Relaxed point defects in Ti8C3N2 (C2/m)

Each is one defect in a periodic cell, named by the atoms that it adds and removes. Nearby atoms may have rearranged, and its site needn't be the most stable one. Unless it was free, the lattice is the bulk crystal's, which may come from another functional.

One interstitial H atom (C12HN8Ti32), relaxed in r2SCAN with the lattice free:
53
Lattice="-1.8128 -6.0482 4.93 0 12.0964 0 -14.1095 0 9.8669" pbc="T T T"
Ti -1.729 0.004 1.261
Ti -1.797 3.029 1.33
Ti -1.729 6.052 1.266
Ti -1.797 9.076 1.33
N -3.514 3.03 2.496
N -3.514 9.074 2.496
Ti -2.63 -1.454 3.615
Ti -2.63 1.463 3.615
Ti -2.629 4.591 3.617
Ti -2.629 7.513 3.617
C -7.045 3.025 4.927
H -7.045 6.052 4.927
C -7.045 9.079 4.927
Ti -6.219 -1.562 6.234
Ti -6.219 1.57 6.234
Ti -8.782 3.028 6.198
Ti -6.212 4.485 6.237
Ti -6.212 7.619 6.237
Ti -8.782 9.077 6.198
Ti -8.849 0.004 6.263
Ti -8.863 6.052 6.266
C -7.951 -1.495 7.393
N -10.571 0.004 7.419
N -5.329 0.004 7.355
C -7.951 1.503 7.393
C -7.951 4.553 7.39
N -10.573 6.052 7.428
N -5.331 6.052 7.365
C -7.951 7.551 7.39
Ti -9.69 -1.563 8.547
Ti -7.039 0.004 8.518
Ti -9.69 1.571 8.547
Ti -9.684 4.487 8.549
Ti -7.054 6.052 8.52
Ti -9.684 7.618 8.549
Ti -7.12 -3.021 8.585
Ti -7.12 3.029 8.585
C -14.099 0.004 9.86
C -14.099 6.052 9.86
Ti -13.273 -1.457 11.167
Ti -13.273 1.465 11.167
Ti -13.273 4.594 11.168
Ti -13.273 7.511 11.168
N -12.388 -3.018 12.288
C -15.006 -1.522 12.325
C -15.006 1.53 12.325
N -12.388 3.026 12.288
C -15.006 4.526 12.326
C -15.006 7.578 12.326
Ti -14.106 -3.019 13.453
Ti -14.174 0.004 13.517
Ti -14.106 3.028 13.453
Ti -14.173 6.052 13.522

One N vacancy (C18N11Ti48), relaxed in r2SCAN:
77
Lattice="10.4851 0 0.0038 -5.2426 9.0843 -0.0019 -3.6159 0 9.8539" pbc="T T T"
C 0.011 0 0.008
C 5.243 3.031 0.003
C 0 6.054 0.002
Ti 0.821 1.524 1.239
Ti -4.421 7.56 1.237
Ti 3.507 0 1.252
Ti 8.78 0 1.279
Ti 6.066 1.562 1.311
Ti 3.501 3.021 1.276
Ti 6.075 4.483 1.313
Ti 0.833 4.601 1.311
Ti -1.741 6.064 1.274
Ti 0.823 7.522 1.309
Ti -1.789 3.021 1.35
Ti 3.453 6.064 1.352
N 6.96 0 2.432
N 1.717 3.021 2.432
N -3.526 6.063 2.43
C -0.895 1.521 2.478
C 4.329 1.499 2.468
N 6.965 3.025 2.499
C -0.903 4.528 2.469
C 4.339 4.556 2.471
N 1.723 6.059 2.497
C -0.913 7.585 2.466
C 4.348 7.563 2.48
Ti 5.219 0 3.575
Ti 7.841 1.46 3.621
Ti 0.01 3.012 3.58
Ti 2.603 4.487 3.621
Ti -2.639 4.598 3.619
Ti 5.252 6.072 3.582
Ti -2.62 7.492 3.649
Ti 2.598 7.624 3.619
Ti -0.127 0 3.712
Ti 2.623 1.593 3.65
Ti 5.167 3.027 3.658
Ti -0.076 6.058 3.656
C 8.667 0 4.933
C 3.435 3.028 4.928
C -1.807 6.056 4.926
Ti 1.629 0 6.246
Ti 6.943 0 6.204
Ti -0.984 1.465 6.242
Ti 4.271 1.569 6.238
Ti 1.697 3.034 6.203
Ti 4.263 4.486 6.237
Ti -0.98 4.598 6.235
Ti -3.546 6.051 6.202
Ti -0.971 7.515 6.236
Ti -6.227 7.619 6.24
Ti -3.613 3.028 6.27
Ti 1.63 6.056 6.272
N -0.091 0 7.419
N 5.142 0 7.357
C -2.714 1.527 7.394
C 2.53 1.5 7.386
N -0.095 3.029 7.355
N 5.153 3.027 7.435
C -2.715 4.528 7.393
C 2.528 4.557 7.395
N -5.337 6.055 7.353
N -0.089 6.058 7.433
C -2.713 7.584 7.385
C 2.528 7.557 7.396
Ti 3.425 0 8.51
Ti 0.795 1.567 8.545
Ti -1.811 3.029 8.515
Ti 3.431 6.056 8.517
Ti -4.448 7.517 8.543
Ti -1.884 0 8.595
Ti 6.034 1.457 8.555
Ti 3.356 3.028 8.586
Ti 0.795 4.491 8.557
Ti -4.447 4.593 8.555
Ti -1.887 6.056 8.584
Ti 0.792 7.627 8.553
